Relaxed structures: Fm-3m KCl(100) on F-43m ZrCoBi(100)

2 cells of KCl(100) on 2 of ZrCoBi(100), with [010] along [001]; the film is strained by −1.2% and −1.2% in the plane and +0.5% along its normal. The learned potential PET-MAD placed the film on the substrate, for up to three pairs of terminations. DFT then relaxed up to 6 Å on each side of the interface, with the rest of the substrate held and the rest of the film rigid, and the same atoms of each slab alone.

The interface (16 Bi, 12 Cl, 16 Co, 12 K and 16 Zr atoms), relaxed in r2SCAN+rVV10:
72
Lattice="4.361 4.361 0 -4.361 4.361 0 0 0 56" pbc="T T F"
Co 0.001 6.55 7.156
Bi 0.001 0.213 8.144
Bi 0.002 4.162 8.146
Zr -1.974 6.549 8.496
Zr 1.978 6.55 8.495
Co -2.178 4.366 9.9
Co 2.185 4.367 9.901
Zr 0.001 4.372 11.362
Zr 0 8.719 11.359
Bi -2.176 2.185 11.466
Bi 2.175 2.185 11.466
Co 0 2.18 12.956
Co 0 6.542 12.956
Bi 0 0 14.498
Zr -2.18 2.18 14.498
Zr 2.18 2.18 14.498
Bi 0 4.361 14.498
Co -2.18 4.361 16.04
Co 2.18 4.361 16.04
Zr 0 0 17.582
Bi -2.18 2.18 17.582
Bi 2.18 2.18 17.582
Zr 0 4.361 17.582
Co 0 2.18 19.124
Co 0 6.542 19.124
Bi 0 0 20.666
Zr -2.18 2.18 20.666
Zr 2.18 2.18 20.666
Bi 0 4.361 20.666
Co -2.18 4.361 22.207
Co 2.18 4.361 22.207
Zr 0 0 23.749
Bi -2.18 2.18 23.749
Bi 2.18 2.18 23.749
Zr 0 4.361 23.749
Co 0 2.18 25.291
Co 0 6.542 25.291
Zr -2.165 2.18 26.847
Zr 2.167 2.18 26.846
Bi 0.001 4.372 26.815
Bi 0.001 8.711 26.815
Co -2.178 4.359 28.352
Co 2.181 4.36 28.352
Zr 0.003 0.136 29.867
Zr 0.003 4.221 29.868
Bi -2.023 6.54 29.963
Bi 2.029 6.54 29.965
Co 0.004 2.171 31.146
Cl 0.009 0.294 32.995
Cl 0.01 4.084 32.988
K -1.911 6.55 33.261
K 1.93 6.55 33.266
K 0.032 0.071 36.245
K 0.032 4.289 36.242
Cl -2.081 6.541 36.322
Cl 2.147 6.541 36.325
K -2.14 2.177 39.407
Cl -4.321 4.357 39.407
Cl 0.04 4.357 39.407
K -2.14 6.538 39.407
Cl -2.14 2.177 42.543
K -4.321 4.357 42.543
K 0.04 4.357 42.543
Cl -2.14 6.538 42.543
K -2.134 2.181 45.675
Cl -4.317 4.361 45.675
Cl 0.044 4.361 45.675
K -2.134 6.542 45.675
Cl -2.142 2.18 48.801
K -4.322 4.36 48.777
K 0.039 4.36 48.777
Cl -2.142 6.541 48.801

The strained slab of Fm-3m KCl(100) alone (12 Cl and 12 K atoms), relaxed in r2SCAN+rVV10:
24
Lattice="4.361 4.361 0 -4.361 4.361 0 0 0 28.8" pbc="T T F"
K -2.107 2.16 6.605
Cl -4.292 4.34 6.581
Cl 0.07 4.343 6.576
K -2.113 6.521 6.6
Cl -2.108 2.159 9.706
K -4.282 4.343 9.7
K 0.08 4.338 9.697
Cl -2.105 6.522 9.703
K -2.101 2.158 12.83
Cl -4.282 4.339 12.83
Cl 0.08 4.339 12.83
K -2.101 6.519 12.83
Cl -2.101 2.158 15.966
K -4.282 4.339 15.966
K 0.08 4.339 15.966
Cl -2.101 6.519 15.966
K -2.094 2.163 19.098
Cl -4.277 4.343 19.098
Cl 0.084 4.343 19.098
K -2.094 6.524 19.098
Cl -2.103 2.161 22.224
K -4.282 4.342 22.2
K 0.079 4.342 22.2
Cl -2.103 6.522 22.224
